Relaxed surfaces of AlNSiC (Pmm2)

Miller indices refer to the conventional cell with roughly a = 3.2 Å, b = 3.0 Å, c = 4.4 Å. A slab's termination, or an adsorbate's site, needn't be the most stable one. Unless it was free, the lattice is the bulk crystal's, which may come from another functional.

A (101) slab (6 Al, 6 C, 6 N and 6 Si atoms), relaxed in r2SCAN+rVV10 with the first 8 atoms held:
24
Lattice="3.082 0 0 0 5.3481 0 0 0 27.1808" pbc="T T F"
N 1.541 4.473 11.996
C 0 1.671 12.086
Si 1.541 0.871 12.649
Al 0 3.52 12.667
N 1.541 0.898 14.514
C 0 3.445 14.604
Si 1.541 2.645 15.167
Al 0 5.294 15.185
N 1.541 1.802 7.02
Al 0 0.845 7.217
Si 1.541 3.293 7.868
C 0 4.368 7.864
C 0 5.188 9.39
N 1.541 2.811 9.626
Al 0 1.778 10.126
Si 1.541 4.488 10.221
N 1.541 2.649 17.007
C 0 5.245 17.106
Si 1.541 4.396 17.612
Al 0 1.719 17.797
N 1.541 4.327 19.38
C 0 1.617 19.831
Al 0 3.548 20.198
Si 1.541 0.627 20.318

A (100) slab (10 Al, 10 C, 10 N and 10 Si atoms), relaxed in r2SCAN+rVV10:
40
Lattice="3.082 0 0 0 8.7445 0 0 0 29.3196" pbc="T T F"
N 1.541 1.179 6.919
Al 0 0.33 7.244
Si 1.541 2.723 7.697
C 0 3.479 8.096
C 0 7.444 8.338
Si 1.541 6.618 8.775
Al 0 4.239 9.89
N 1.541 5.454 10.058
N 1.541 0.953 10.215
Al 0 8.729 10.179
Si 1.541 2.096 11.523
C 0 3.114 11.487
C 0 7.405 11.596
Si 1.541 6.452 11.669
N 1.541 1.071 13.137
Al 0 4.234 13.087
N 1.541 5.401 13.142
Al 0 8.65 13.133
Si 1.541 2.098 14.641
C 0 3.081 14.65
Si 1.541 6.47 14.679
C 0 7.454 14.669
N 1.541 1.029 16.178
Al 0 4.277 16.186
N 1.541 5.443 16.182
Al 0 8.606 16.232
Si 1.541 2.08 17.651
C 0 3.032 17.723
Si 1.541 6.468 17.797
C 0 7.486 17.833
Al 0 4.357 19.141
N 1.541 5.325 19.105
N 1.541 1.081 19.262
Al 0 8.611 19.43
Si 1.541 2.246 20.544
C 0 3.071 20.981
C 0 7.852 21.223
Si 1.541 7.095 21.623
Al 0 4.702 22.076
N 1.541 5.551 22.4

A (201) slab (8 Al, 8 C, 8 N and 8 Si atoms), relaxed in r2SCAN+rVV10 with the first 12 atoms held:
32
Lattice="3.082 0 0 0 9.2711 0 0 0 25.1491" pbc="T T F"
N 1.541 6.215 10.539
Al 0 5.116 10.927
C 0 8.641 11.318
Si 1.541 7.718 11.643
N 1.541 2.091 11.992
Al 0 0.992 12.379
C 0 4.517 12.77
Si 1.541 3.594 13.095
N 1.541 7.238 13.444
Al 0 6.139 13.832
C 0 0.393 14.223
Si 1.541 8.742 14.548
C 0 2.407 6.982
Si 1.541 1.809 7.533
N 1.541 5.195 7.801
Al 0 4.236 7.868
C 0 7.609 8.539
Si 1.541 6.631 8.689
N 1.541 1.097 9.17
Al 0 0.017 9.435
C 0 3.485 9.852
Si 1.541 2.613 10.231
N 1.541 3.097 14.899
Al 0 1.989 15.328
C 0 5.547 15.767
Si 1.541 4.583 16.063
N 1.541 8.187 16.22
Al 0 7.214 16.74
C 0 1.249 17.3
Si 1.541 0.228 17.515
N 1.541 3.932 17.681
Al 0 3.053 17.938
